Relaxed structures from a DFT study of Sc on Si's site in Si (Fd-3m)

They can include metastable forms, forms that only their symmetry keeps from distorting, and reference structures, such as a clean host or a free molecule. Many lattices were held, and may come from another functional. Learned potentials proposed many of the starting structures, and made any amorphous part.

A supercell with the defect (1 Sc and 215 Si atoms, net moment 1 μB), relaxed in HSE06:
216
Lattice="16.3327 0 0 0 0 16.3327 0 -16.3327 0" pbc="T T T"
Si 0.681 -15.653 0.684
Si 6.126 -15.654 0.682
Si 11.567 -15.655 0.681
Si 3.403 -12.93 0.685
Si 8.841 -12.932 0.687
Si 14.289 -12.931 0.684
Si 0.682 -10.206 0.685
Si 6.126 -10.206 0.683
Si 11.569 -10.208 0.682
Si 3.406 -7.484 0.684
Si 8.847 -7.486 0.68
Si 14.29 -7.487 0.681
Si 0.683 -4.762 0.685
Si 6.125 -4.763 0.681
Si 11.569 -4.764 0.68
Si 3.404 -2.042 0.682
Si 8.846 -2.042 0.68
Si 14.289 -2.042 0.681
Si 4.766 -14.292 2.043
Si 10.199 -14.294 2.034
Si 15.651 -14.292 2.044
Si 2.042 -11.569 2.045
Si 7.486 -11.568 2.042
Si 12.928 -11.569 2.042
Si 4.764 -8.847 2.044
Si 10.208 -8.847 2.042
Si 15.652 -8.845 2.042
Si 2.044 -6.119 2.037
Si 7.485 -6.125 2.041
Si 12.929 -6.126 2.042
Si 4.764 -3.402 2.042
Si 10.207 -3.402 2.041
Si 15.65 -3.407 2.037
Si 2.043 -0.683 2.042
Si 7.485 -0.682 2.042
Si 12.929 -0.681 2.042
Si 8.845 -15.654 3.402
Si 14.289 -15.654 3.402
Si 3.401 -15.649 3.404
Si 0.68 -12.93 3.406
Si 6.13 -12.929 3.398
Si 11.55 -12.931 3.386
Si 3.404 -10.207 3.405
Si 8.844 -10.206 3.402
Si 14.294 -10.211 3.402
Si 0.682 -7.472 3.389
Si 6.124 -7.486 3.403
Si 11.568 -7.486 3.403
Si 3.404 -4.763 3.402
Si 8.846 -4.764 3.402
Si 14.289 -4.762 3.401
Si 0.68 -2.054 3.39
Si 6.124 -2.041 3.403
Si 11.568 -2.042 3.402
Si 12.904 -14.29 4.738
Si 2.04 -8.826 4.743
Si 15.656 -0.697 4.746
Si 2.042 -14.289 4.768
Si 7.485 -14.292 4.762
Si 4.771 -11.575 4.756
Si 10.203 -11.57 4.76
Si 15.654 -11.568 4.768
Si 7.483 -8.848 4.763
Si 12.932 -8.849 4.761
Si 4.764 -6.124 4.762
Si 10.207 -6.125 4.763
Si 15.653 -6.12 4.759
Si 2.043 -3.403 4.761
Si 7.485 -3.402 4.763
Si 12.929 -3.402 4.762
Si 4.762 -0.679 4.765
Si 10.205 -0.682 4.762
Si 0.681 -15.677 6.099
Si 11.567 -15.655 6.121
Si 6.123 -15.649 6.126
Si 14.271 -12.951 6.091
Si 3.41 -12.923 6.117
Si 8.843 -12.929 6.123
Si 0.706 -10.195 6.101
Si 6.123 -10.208 6.123
Si 11.565 -10.207 6.12
Si 3.405 -7.486 6.122
Si 8.844 -7.485 6.122
Si 14.29 -7.481 6.12
Si 0.68 -4.761 6.123
Si 6.125 -4.764 6.123
Si 11.567 -4.762 6.121
Si 3.401 -2.041 6.125
Si 8.846 -2.042 6.123
Si 14.29 -2.041 6.122
Si 15.585 -14.371 7.397
Si 2.085 -11.524 7.441
Si 4.76 -14.289 7.485
Si 10.203 -14.296 7.48
Si 7.482 -11.569 7.485
Si 12.917 -11.593 7.468
Si 4.784 -8.826 7.488
Si 10.202 -8.846 7.483
Si 15.679 -8.831 7.465
Si 2.046 -6.12 7.48
Si 7.49 -6.119 7.484
Si 12.928 -6.119 7.483
Si 4.767 -3.402 7.484
Si 10.199 -3.41 7.483
Si 15.652 -3.4 7.484
Si 2.042 -0.68 7.485
Si 7.484 -0.682 7.484
Si 12.903 -0.706 7.487
Si 3.427 -15.676 8.846
Si 8.844 -15.653 8.847
Si 14.276 -15.682 8.819
Si 6.121 -12.93 8.846
Si 11.556 -12.931 8.845
Si 3.425 -10.195 8.822
Si 8.842 -10.207 8.844
Si 14.231 -10.142 8.789
Si 0.683 -7.473 8.846
Si 6.138 -7.473 8.847
Si 11.54 -7.457 8.838
Si 3.405 -4.76 8.846
Si 8.842 -4.761 8.845
Si 14.29 -4.759 8.844
Si 6.136 -2.053 8.848
Si 11.551 -2.058 8.847
Si 0.681 -2.04 8.846
Sc 0.448 -12.768 9.08
Si 7.482 -14.291 10.207
Si 12.921 -14.309 10.181
Si 4.759 -11.569 10.205
Si 10.2 -11.569 10.207
Si 2.063 -8.832 10.184
Si 7.486 -8.845 10.208
Si 12.89 -8.807 10.206
Si 4.769 -6.12 10.207
Si 10.194 -6.111 10.214
Si 15.652 -6.116 10.207
Si 2.043 -3.399 10.208
Si 7.491 -3.407 10.21
Si 12.929 -3.402 10.208
Si 4.78 -0.697 10.204
Si 10.205 -0.684 10.207
Si 15.656 -0.675 10.205
Si 2.129 -14.372 10.277
Si 15.267 -11.171 10.592
Si 0.707 -15.683 11.587
Si 6.125 -15.654 11.57
Si 11.568 -15.655 11.569
Si 3.438 -12.952 11.589
Si 14.232 -12.978 11.626
Si 8.843 -12.931 11.571
Si 6.124 -10.211 11.565
Si 11.565 -10.212 11.565
Si 0.739 -10.145 11.63
Si 3.408 -7.48 11.571
Si 8.845 -7.486 11.57
Si 14.295 -7.482 11.565
Si 0.682 -4.759 11.57
Si 6.127 -4.762 11.571
Si 11.57 -4.762 11.57
Si 3.405 -2.041 11.571
Si 8.847 -2.042 11.571
Si 14.295 -2.039 11.564
Si 10.204 -14.294 12.931
Si 15.677 -14.307 12.94
Si 2.062 -11.593 12.943
Si 7.485 -11.568 12.933
Si 4.767 -8.849 12.928
Si 10.208 -8.846 12.93
Si 2.044 -6.119 12.932
Si 7.486 -6.125 12.931
Si 12.929 -6.125 12.93
Si 4.766 -3.401 12.932
Si 10.209 -3.402 12.931
Si 15.651 -3.401 12.932
Si 7.485 -0.682 12.932
Si 12.933 -0.682 12.927
Si 4.791 -14.289 12.957
Si 12.89 -11.57 12.97
Si 15.655 -8.807 12.969
Si 2.04 -0.706 12.957
Si 3.406 -15.655 14.293
Si 8.845 -15.656 14.293
Si 14.291 -15.654 14.292
Si 0.682 -12.93 14.302
Si 6.142 -12.93 14.31
Si 11.54 -12.94 14.32
Si 3.407 -10.206 14.295
Si 8.847 -10.207 14.291
Si 14.295 -10.211 14.294
Si 0.691 -7.457 14.321
Si 6.125 -7.485 14.292
Si 11.571 -7.488 14.289
Si 3.407 -4.761 14.293
Si 8.847 -4.764 14.291
Si 14.291 -4.763 14.29
Si 0.681 -2.058 14.308
Si 6.125 -2.042 14.292
Si 11.569 -2.041 14.29
Si 2.046 -14.295 15.656
Si 7.493 -14.294 15.661
Si 12.929 -14.293 15.657
Si 4.767 -11.57 15.658
Si 10.194 -11.564 15.667
Si 15.653 -11.569 15.66
Si 2.044 -8.845 15.658
Si 7.485 -8.846 15.652
Si 12.93 -8.847 15.652
Si 4.764 -6.125 15.653
Si 10.208 -6.126 15.651
Si 15.647 -6.111 15.666
Si 2.044 -3.409 15.661
Si 7.486 -3.403 15.652
Si 12.929 -3.402 15.651
Si 4.765 -0.682 15.655
Si 10.208 -0.682 15.652
Si 15.653 -0.683 15.655
